Relaxed structures: In0.0625Al0.25Ga0.6875As/GaAs on GaAs(001)

Each layer is strained to the substrate's lattice, and an alloy is one quasirandom cell.

A superlattice of the two layers (Al5As48Ga41In2), relaxed in r2SCAN:
96
Lattice="7.9917 0 0 0 7.9917 0 0 0 34.0847" pbc="T T T"
Al 0.001 0 0.746
In 3.996 0 0.738
Ga 0 3.996 0.737
Ga 3.996 3.996 0.73
As 1.906 0.001 2.248
As 6.087 0 2.248
As 2 3.997 2.16
As 5.992 3.997 2.16
Ga 1.986 2.019 3.613
Ga 6.006 2.02 3.611
Ga 1.986 5.974 3.613
Ga 6.006 5.974 3.613
As 3.997 1.998 5.017
As 7.99 2.008 5.036
As 0 5.985 5.038
As 3.996 5.996 5.018
Al 0 0.002 6.445
Al 3.995 0.002 6.443
Ga 0 3.994 6.433
Ga 3.996 3.995 6.433
As 1.985 4.001 7.839
As 6.007 3.997 7.838
As 1.997 0 7.862
As 5.994 0.001 7.861
Ga 1.981 2.018 9.263
Ga 6.01 2.015 9.264
Al 1.979 5.981 9.266
Ga 6.009 5.978 9.267
As 3.996 2.084 10.633
As 3.992 5.902 10.63
As -0.001 1.994 10.715
As 0.001 5.998 10.715
Ga 3.998 3.994 12.133
Ga 7.99 3.995 12.133
In 3.996 7.988 12.15
Al 7.989 7.991 12.148
As 1.997 3.995 13.558
As 5.995 3.994 13.56
As 6.09 0 13.656
As 1.9 7.991 13.654
Ga 1.981 2.02 15.014
Ga 6.009 2.02 15.016
Ga 1.981 5.97 15.015
Ga 6.01 5.97 15.015
As 0 2.022 16.445
As 3.995 2.003 16.408
As 0 5.969 16.445
As 3.996 5.987 16.408
Ga 0 -0.001 17.828
Ga 3.996 -0.001 17.819
Ga 3.996 3.995 17.83
Ga 0 3.995 17.872
As 2.001 -0.001 19.239
As 5.991 -0.001 19.239
As 2.008 3.995 19.257
As 5.984 3.995 19.257
Ga 2.001 1.994 20.659
Ga 5.991 1.994 20.659
Ga 2.001 5.997 20.659
Ga 5.991 5.997 20.659
As 0 1.996 22.068
As 3.996 1.995 22.073
As 0 5.994 22.068
As 3.996 5.996 22.073
Ga 0 -0.001 23.481
Ga 3.996 -0.001 23.482
Ga 0 3.995 23.481
Ga 3.996 3.995 23.482
As 2 0 24.89
As 5.992 0 24.89
As 1.999 3.995 24.895
As 5.993 3.995 24.895
Ga 2.001 1.994 26.303
Ga 5.991 1.994 26.303
Ga 2.001 5.997 26.303
Ga 5.991 5.997 26.303
As 0 1.987 27.706
As 3.996 1.995 27.722
As 0 6.004 27.706
As 3.996 5.996 27.722
Ga 0 0 29.136
Ga 3.996 0 29.143
Ga 0 3.996 29.091
Ga 3.996 3.996 29.131
As 1.976 3.996 30.515
As 6.017 3.996 30.515
As 1.995 0 30.557
As 5.997 0 30.557
Ga 1.978 2.018 31.948
Ga 6.015 2.018 31.948
Ga 1.978 5.973 31.948
Ga 6.015 5.973 31.948
As 3.996 2.09 33.311
As 3.996 5.903 33.31
As 0 1.996 33.403
As 0.001 5.996 33.402
